Relaxed crystal structures

CoReN2 (P63/mmc), relaxed in r2SCAN:
{"group": "P6_3/mmc", "cell": {"a": 2.843, "c": 10.914}, "sites": [["Co", "2a", 0, 0, 0], ["Re", "2b", 0, 0, 0.25], ["N", "4f", "1/3", "2/3", 0.134]]}

CoTaN2 (R-3m), relaxed in r2SCAN:
{"group": "R-3m", "cell": {"a": 3.144, "c": 14.013}, "sites": [["Co", "3a", 0, 0, 0], ["Ta", "3b", 0, 0, 0.5], ["N", "6c", 0, 0, 0.2448]]}
